Relaxed crystal structures

RuB3 (I4/mmm), relaxed in r2SCAN:
{"group": "I4/mmm", "cell": {"a": 2.784, "c": 18.095}, "sites": [["Ru", "4e", 0, 0, 0.2013], ["B", "4e", 0, 0, 0.4536], ["B", "8g", 0, 0.5, 0.1058]]}

RuB3 (P-3m1), relaxed in r2SCAN:
{"group": "P-3m1", "cell": {"a": 2.932, "c": 8.888}, "sites": [["Ru", "2d", "1/3", "2/3", 0.2014], ["B", "2d", "2/3", "1/3", 0.043], ["B", "2d", "2/3", "1/3", 0.3579], ["B", "2d", "1/3", "2/3", 0.4523]]}

RuB3 (P21/m), relaxed in r2SCAN:
{"group": "P2_1/m", "cell": {"a": 5.848, "b": 2.893, "c": 4.027, "beta": 100.94}, "sites": [["Ru", "2e", 0.1934, 0.25, 0.914], ["B", "2e", 0.0509, 0.25, 0.3787], ["B", "2e", 0.3924, 0.25, 0.4893], ["B", "2e", 0.5567, 0.25, 0.1965]]}

RuB3 (P-6m2), relaxed in r2SCAN:
{"group": "P-6m2", "cell": {"a": 2.931, "c": 17.787}, "sites": [["Ru", "1a", 0, 0, 0], ["B", "2h", "1/3", "2/3", 0.08], ["B", "2g", 0, 0, 0.1229], ["Ru", "2h", "1/3", "2/3", 0.2021], ["B", "2g", 0, 0, 0.2805], ["B", "2h", "1/3", "2/3", 0.3278], ["B", "2g", 0, 0, 0.3751], ["B", "2h", "1/3", "2/3", 0.4225], ["Ru", "1b", 0, 0, 0.5]]}

RuB3 (Pmm2), relaxed in r2SCAN:
{"group": "Pmm2", "cell": {"a": 11.609, "b": 2.881, "c": 4.015}, "sites": [["Ru", "1b", 0, 0.5, 0.139], ["B", "2f", 0.0792, 0.5, 0.6203], ["B", "2e", 0.1239, 0, 0.3503], ["Ru", "2e", 0.1969, 0, 0.8487], ["B", "2e", 0.2923, 0, 0.3661], ["B", "2f", 0.3209, 0.5, 0.6634], ["B", "2e", 0.3767, 0, 0.0344], ["B", "2f", 0.4038, 0.5, 0.3305], ["Ru", "1d", 0.5, 0.5, 0.8511]]}

RuB3 (Pmmn), relaxed in r2SCAN:
{"group": "Pmmn", "origin": 2, "cell": {"a": 4.819, "b": 2.87, "c": 9.697}, "sites": [["Ru", "2a", 0.25, 0.25, 0.2608], ["Ru", "2a", 0.25, 0.25, 0.8558], ["B", "4f", 0.0555, 0.25, 0.0566], ["B", "4f", 0.0702, 0.25, 0.464], ["B", "4f", 0.0492, 0.25, 0.6412]]}

RuB3 (P3m1), relaxed in r2SCAN:
{"group": "P3m1", "cell": {"a": 2.926, "c": 13.387}, "sites": [["Ru", "1a", 0, 0, 0], ["Ru", "1a", 0, 0, 0.3383], ["Ru", "1b", "1/3", "2/3", 0.6051], ["B", "1a", 0, 0, 0.1688], ["B", "1a", 0, 0, 0.4996], ["B", "1a", 0, 0, 0.7091], ["B", "1a", 0, 0, 0.8346], ["B", "1b", "1/3", "2/3", 0.1084], ["B", "1b", "1/3", "2/3", 0.2291], ["B", "1b", "1/3", "2/3", 0.4425], ["B", "1b", "1/3", "2/3", 0.7719], ["B", "1b", "1/3", "2/3", 0.898]]}

RuB3 (P-3), no spin, relaxed in r2SCAN:
{"group": "P-3", "cell": {"a": 5.042, "c": 28.335}, "sites": [["B", "6g", 0.2324, 0.0848, 0.0487], ["B", "6g", 0.3889, 0.1795, -0.01], ["B", "6g", 0.444, 0.1524, 0.099], ["B", "6g", 0.6406, -0.0045, 0.1356], ["Ru", "6g", 0.3278, -0.0005, 0.1804], ["B", "6g", 0.6643, -0.0005, 0.2309], ["B", "6g", 0.3312, -0.0007, 0.2577], ["Ru", "6g", 0.666, 0.0003, 0.3083], ["B", "6g", 0.3325, -0.0005, 0.3589], ["B", "6g", 0.6666, 0.0004, 0.3857], ["Ru", "6g", 0.3328, -0.0006, 0.4362], ["B", "6g", 0.6667, 0.0005, 0.4864]]}
